Relaxed surfaces of In4Sb3As (P-43m)

Miller indices refer to the conventional cell with roughly a = 6.5 Å. A slab's termination, or an adsorbate's site, needn't be the most stable one. Unless it was free, the lattice is the bulk crystal's, which may come from another functional.

A (110) slab (3 As, 12 In and 9 Sb atoms), relaxed in r2SCAN+rVV10 with the first 8 atoms held:
24
Lattice="6.413 0 0 0 9.0694 0 0 0 25.7561" pbc="T T F"
In 1.547 4.535 11.705
Sb 3.207 2.267 11.784
Sb 3.207 6.802 11.784
In 1.547 0 11.863
As 0 0 14.051
In 4.866 2.188 14.051
Sb 0 4.535 14.051
In 4.866 6.881 14.051
Sb 3.387 2.351 6.935
Sb 3.387 6.719 6.935
In 2.134 0 7.788
In 1.901 4.535 7.866
In 4.784 2.35 9.41
In 4.784 6.719 9.41
Sb 6.37 0 9.539
As 6.336 4.535 9.584
In 1.443 0 16.327
Sb 3.164 2.239 16.308
Sb 3.164 6.83 16.308
In 1.538 4.535 16.424
In 5.309 2.324 18.099
In 5.309 6.746 18.099
As 0.18 4.535 18.714
Sb 0.261 0 18.912

A (210) slab (4 As, 16 In and 12 Sb atoms), relaxed in r2SCAN+rVV10 with the first 12 atoms held:
32
Lattice="6.413 0 0 0 14.34 0 0 0 26.4537" pbc="T T F"
In 1.547 10.78 11.321
In 4.866 3.66 11.422
As 0 5.736 12.114
Sb 3.207 12.906 12.114
In 4.866 7.812 12.806
In 1.547 0.692 12.906
Sb 3.207 2.868 13.548
Sb 0 10.038 13.548
In 1.547 5.044 14.189
In 4.866 12.264 14.29
As 0 0 14.982
Sb 3.207 7.17 14.982
Sb 3.522 0.007 7.479
In 1.619 12.642 8.331
In 2.23 2.053 9.009
Sb 3.544 4.496 8.958
In 5.899 8.185 9.173
As 6.213 11.194 9.272
In 4.855 13.495 9.924
In 1.818 6.253 10.291
Sb 3.298 8.641 10.495
Sb 0.039 1.414 10.601
In 4.899 2.113 15.788
In 1.532 9.265 15.801
Sb 3.016 11.535 16.315
Sb 0.308 4.2 16.59
In 5.4 6.671 16.699
In 1.558 13.85 17.156
In 5.276 11 17.872
As 0.132 8.681 17.963
Sb 3.755 1.052 18.166
Sb 5.81 13.508 19.031

A (331) slab (7 As, 28 In and 21 Sb atoms), relaxed in r2SCAN+rVV10 with the first 24 atoms held:
56
Lattice="9.0694 0 0 4.5347 19.7663 0 0 0 23.6254" pbc="T T F"
In 9.069 13.488 10.113
In 2.347 3.696 10.215
In 6.723 3.696 10.215
In 4.535 13.452 10.267
As 4.535 5.202 10.57
Sb 9.069 5.202 10.57
Sb 6.802 15.085 10.57
Sb 11.337 15.085 10.57
In 9.069 19.73 11.584
In 2.347 9.938 11.687
In 6.723 9.938 11.687
In 4.535 19.693 11.738
Sb 2.267 1.56 12.042
Sb 6.802 1.56 12.042
As 4.535 11.444 12.042
Sb 9.069 11.444 12.042
In 4.535 6.206 13.055
In 9.069 6.169 13.209
In 6.723 16.18 13.158
In 11.416 16.18 13.158
Sb 2.267 7.802 13.513
Sb 6.802 7.802 13.513
As 4.535 17.686 13.513
Sb 9.069 17.686 13.513
Sb 2.363 3.082 7.388
Sb 6.706 3.082 7.388
Sb 4.535 13.053 7.398
As 9.069 12.896 7.487
In 9.069 1.706 7.827
In 6.855 11.545 7.756
In 11.284 11.545 7.756
In 4.535 1.419 7.887
Sb 2.323 8.975 8.905
Sb 6.746 8.975 8.905
Sb 4.535 18.881 8.918
In 6.867 17.361 9.022
In 11.272 17.361 9.022
As 9.069 18.79 8.993
In 4.535 7.297 9.083
In 9.069 7.514 9.134
In 4.535 12.603 14.543
In 2.187 2.835 14.681
In 6.883 2.835 14.681
In 9.069 12.699 14.675
As 9.069 4.292 15.024
Sb 4.535 4.359 15.127
Sb 6.747 14.226 15.147
Sb 11.392 14.226 15.147
In 4.535 19.371 15.556
In 9.069 19.555 15.631
In 6.867 9.653 15.658
In 11.271 9.653 15.658
As 9.069 10.736 16.522
Sb 2.204 0.804 16.724
Sb 6.866 0.804 16.724
Sb 4.535 10.736 16.734
